Relaxed structures: P2/c ScTaO4(010) on C2/m ZnV2O6(001)

2 cells of ScTaO4(010) on 3 of ZnV2O6(001), with [10-1] along [1-30]; the film is strained by +2.9% and −4.3% in the plane and +1.6% along its normal. The learned potential PET-MAD placed the film on the substrate, for up to three pairs of terminations. DFT then relaxed up to 6 Å on each side of the interface, with the rest of the substrate held and the rest of the film rigid, and the same atoms of each slab alone.

The interface (136 O, 16 Sc, 16 Ta, 24 V and 12 Zn atoms), relaxed in r2SCAN+rVV10:
204
Lattice="-5.2432 -4.6048 0 5.2432 -4.6048 0 0 0 60.48" pbc="T T F"
O -1.747 -5.767 6.804
O 1.748 -5.767 6.804
O 0.001 -1.162 6.804
V -3.491 -5.542 7.439
V 0.004 -5.542 7.439
V 3.5 -5.542 7.439
O -3.492 -3.983 7.93
O 0.004 -3.983 7.93
O 3.499 -3.983 7.93
O 0.005 -6.465 8.829
O -1.743 -1.86 8.829
O 1.752 -1.86 8.829
Zn -1.748 -7.542 9.574
Zn 1.747 -7.542 9.574
Zn -0.001 -2.937 9.574
O 0.002 -8.747 10.25
O -1.746 -4.143 10.25
O 1.75 -4.143 10.25
O -1.746 -6.601 11.282
O 1.749 -6.601 11.282
O 0.002 -1.996 11.282
V -1.745 -4.961 11.687
V 1.75 -4.961 11.687
V 0.002 -0.356 11.687
O -3.496 -4.724 12.216
O 0 -4.724 12.216
O 3.496 -4.724 12.216
O 0 -7.915 12.976
O -1.748 -3.311 12.976
O 1.748 -3.311 12.976
V -1.748 -7.66 13.49
V 1.748 -7.66 13.49
V 0 -3.055 13.49
O -1.748 -6.014 13.883
O 1.748 -6.014 13.883
O 0 -1.409 13.883
O -3.496 -3.878 14.946
O 0 -3.878 14.946
O 3.496 -3.878 14.946
Zn -1.748 -5.056 15.593
Zn 1.748 -5.056 15.593
Zn 0 -0.451 15.593
O 0 -6.233 16.24
O -1.748 -1.628 16.24
O 1.748 -1.628 16.24
O 0 -8.702 17.303
O -1.748 -4.098 17.303
O 1.748 -4.098 17.303
V 0 -7.056 17.696
V -1.748 -2.451 17.696
V 1.748 -2.451 17.696
O -1.748 -6.801 18.21
O 1.748 -6.801 18.21
O 0 -2.196 18.21
O -3.496 -5.387 18.97
O 0 -5.387 18.97
O 3.496 -5.387 18.97
V -1.748 -5.132 19.485
V 1.748 -5.132 19.485
V 0 -0.527 19.485
O 0 -8.091 19.877
O -1.748 -3.486 19.877
O 1.748 -3.486 19.877
O -1.748 -5.955 20.94
O 1.748 -5.955 20.94
O 0 -1.35 20.94
Zn 0 -7.133 21.587
Zn -1.748 -2.528 21.587
Zn 1.748 -2.528 21.587
O -3.495 -3.705 22.234
O 0 -3.705 22.234
O 3.496 -3.705 22.234
O 0 -6.174 23.297
O -1.748 -1.57 23.297
O 1.748 -1.57 23.297
V -3.496 -4.528 23.69
V 0 -4.528 23.69
V 3.496 -4.528 23.69
O 0 -8.878 24.204
O -1.748 -4.273 24.204
O 1.748 -4.273 24.204
O -1.753 -7.422 24.905
O 0.002 -2.854 24.924
O 1.753 -7.534 25.118
V 1.756 -2.573 25.395
V -1.726 -2.658 25.528
V -0.042 -7.217 25.577
O -3.514 -5.552 25.87
O 3.523 -5.65 25.935
O -0.012 -5.607 26.004
O 1.792 -3.409 26.829
O -0.277 -8.036 26.99
O -1.524 -3.541 26.966
Zn -3.066 -4.793 27.567
Zn 3.403 -4.587 27.642
Zn 0.224 -4.3 27.733
O 1.739 -5.491 28.282
O -2.579 -6.402 28.551
O -3.405 -3.651 29.006
O -0.663 -0.721 29.057
V 1.329 -6.723 29.43
O -0.112 -3.272 29.453
O -0.369 -6.588 29.652
V -2.089 -6.727 30.123
V -0.118 -1.782 30.187
O 2.862 -3.694 30.494
O -3.718 -5.902 30.719
O 2.016 -6.372 30.902
O -0.938 -1.543 31.818
O -1.493 -5.999 31.923
O 0.35 -8.274 32.066
Sc 2.316 -4.87 32.225
O 0.564 -3.835 32.172
Sc -3.254 -4.8 32.416
Ta -0.44 -7.058 33.168
Ta -0.337 -2.712 33.285
O -2.083 -3.557 33.523
O 1.247 -6.072 33.579
O 3.187 -3.558 33.599
O 1.235 -1.506 33.67
O 0.546 -8.134 34.809
O -1.377 -6.068 34.826
O -1.384 -1.501 34.776
O 0.566 -3.565 34.9
Ta 2.188 -7.095 35.174
Ta 2.262 -2.533 35.208
Sc 4.859 -4.849 36.09
Sc -0.422 -4.83 36.167
O 1.392 -5.916 36.405
O -2.22 -3.724 36.361
O 3.07 -3.744 36.406
O 1.413 -1.33 36.41
O 0.421 -8.338 37.776
O -1.223 -5.923 37.774
O 0.421 -3.733 37.776
O -1.223 -1.318 37.774
Sc -3.025 -4.829 38.044
Sc 2.218 -4.829 38.044
Ta -0.402 -7.13 38.981
Ta -0.402 -2.526 38.981
O 1.259 -6.106 39.348
O -2.059 -3.552 39.346
O 3.184 -3.552 39.346
O 1.259 -1.502 39.348
O 0.562 -8.158 40.579
O -1.364 -6.106 40.58
O 0.562 -3.553 40.579
O -1.363 -1.501 40.58
Ta 2.22 -7.13 40.946
Ta 2.22 -2.525 40.946
Sc -0.403 -4.828 41.883
Sc 4.84 -4.828 41.883
O 1.398 -5.923 42.153
O -2.2 -3.735 42.151
O 3.043 -3.735 42.151
O 1.398 -1.318 42.153
O 0.421 -8.338 43.539
O -1.223 -5.923 43.538
O 0.421 -3.733 43.539
O -1.223 -1.318 43.538
Sc -3.025 -4.829 43.807
Sc 2.218 -4.829 43.807
Ta -0.402 -7.13 44.744
Ta -0.402 -2.526 44.744
O 1.259 -6.106 45.111
O -2.059 -3.552 45.11
O 3.184 -3.552 45.11
O 1.259 -1.502 45.111
O 0.562 -8.158 46.343
O -1.364 -6.106 46.343
O 0.562 -3.553 46.343
O -1.363 -1.501 46.343
Ta 2.22 -7.13 46.71
Ta 2.22 -2.525 46.71
Sc -0.403 -4.828 47.647
Sc 4.84 -4.828 47.647
O 1.398 -5.923 47.916
O -2.2 -3.735 47.914
O 3.043 -3.735 47.914
O 1.398 -1.318 47.916
O 0.426 -8.34 49.284
O -1.23 -5.921 49.282
O 0.426 -3.735 49.284
O -1.23 -1.317 49.282
Sc -3.025 -4.83 49.584
Sc 2.218 -4.83 49.584
Ta -0.403 -7.131 50.464
Ta -0.403 -2.526 50.464
O 1.235 -6.105 50.872
O -2.042 -3.548 50.869
O 3.201 -3.548 50.869
O 1.235 -1.501 50.872
O 0.591 -8.183 52.079
O -1.399 -6.075 52.076
O 0.591 -3.578 52.079
O -1.399 -1.47 52.076
Ta 2.219 -7.129 52.557
Ta 2.219 -2.525 52.557
Sc -0.402 -4.83 53.193
Sc 4.841 -4.83 53.193
O 1.222 -6.018 53.676
O -2.021 -3.635 53.673
O 3.223 -3.635 53.673
O 1.222 -1.413 53.676

The strained slab of P2/c ScTaO4(010) alone (64 O, 16 Sc and 16 Ta atoms), relaxed in r2SCAN+rVV10:
96
Lattice="-5.2432 -4.6048 0 5.2432 -4.6048 0 0 0 35.84" pbc="T T F"
O 0.593 -8.238 7.091
O -1.399 -6.019 7.091
O 0.593 -3.634 7.091
O -1.399 -1.414 7.091
Sc -3.025 -4.827 7.558
Sc 2.218 -4.827 7.558
Ta -0.403 -7.129 8.21
Ta -0.403 -2.524 8.21
O 1.226 -6.069 8.685
O -2.033 -3.583 8.684
O 3.211 -3.583 8.684
O 1.226 -1.464 8.685
O 0.577 -8.152 9.898
O -1.385 -6.105 9.897
O 0.578 -3.547 9.898
O -1.385 -1.5 9.897
Ta 2.218 -7.129 10.297
Ta 2.218 -2.524 10.297
Sc -0.404 -4.826 11.183
Sc 4.839 -4.826 11.183
O 1.393 -5.92 11.48
O -2.2 -3.733 11.48
O 3.043 -3.733 11.48
O 1.393 -1.315 11.48
O -1.225 -5.921 12.85
O -1.225 -1.316 12.85
O 0.419 -8.336 12.851
O 0.419 -3.732 12.851
Sc -3.026 -4.827 13.119
Sc 2.217 -4.827 13.119
Ta -0.404 -7.129 14.056
Ta -0.404 -2.524 14.056
O 1.258 -6.105 14.423
O -2.061 -3.55 14.421
O 3.182 -3.55 14.421
O 1.258 -1.5 14.423
O 0.561 -8.156 15.655
O -1.365 -6.104 15.655
O 0.561 -3.551 15.655
O -1.365 -1.499 15.655
Ta 2.218 -7.128 16.022
Ta 2.218 -2.523 16.022
Sc -0.405 -4.826 16.959
Sc 4.839 -4.826 16.959
O 1.396 -5.921 17.228
O -2.202 -3.733 17.226
O 3.041 -3.733 17.226
O 1.396 -1.316 17.228
O 0.419 -8.336 18.614
O -1.225 -5.921 18.613
O 0.419 -3.732 18.614
O -1.225 -1.316 18.613
Sc -3.026 -4.827 18.883
Sc 2.217 -4.827 18.883
Ta -0.404 -7.129 19.82
Ta -0.404 -2.524 19.82
O 1.258 -6.105 20.187
O -2.061 -3.55 20.185
O 3.182 -3.55 20.185
O 1.258 -1.5 20.187
O 0.561 -8.156 21.418
O -1.365 -6.104 21.419
O 0.561 -3.551 21.418
O -1.365 -1.499 21.419
Ta 2.218 -7.128 21.785
Ta 2.218 -2.523 21.785
Sc -0.405 -4.826 22.722
Sc 4.839 -4.826 22.722
O 1.396 -5.921 22.991
O -2.202 -3.733 22.99
O 3.041 -3.733 22.99
O 1.396 -1.316 22.991
O 0.424 -8.338 24.359
O -1.231 -5.92 24.358
O 0.424 -3.733 24.359
O -1.231 -1.315 24.358
Sc -3.027 -4.828 24.66
Sc 2.216 -4.828 24.66
Ta -0.405 -7.129 25.539
Ta -0.405 -2.524 25.539
O 1.234 -6.104 25.948
O -2.044 -3.546 25.944
O 3.199 -3.546 25.944
O 1.234 -1.499 25.948
O 0.59 -8.181 27.155
O -1.4 -6.074 27.152
O 0.59 -3.576 27.155
O -1.401 -1.469 27.152
Ta 2.217 -7.128 27.633
Ta 2.217 -2.523 27.633
Sc -0.404 -4.828 28.268
Sc 4.84 -4.828 28.268
O -2.022 -3.633 28.749
O 3.221 -3.633 28.749
O 1.22 -6.016 28.752
O 1.22 -1.411 28.752
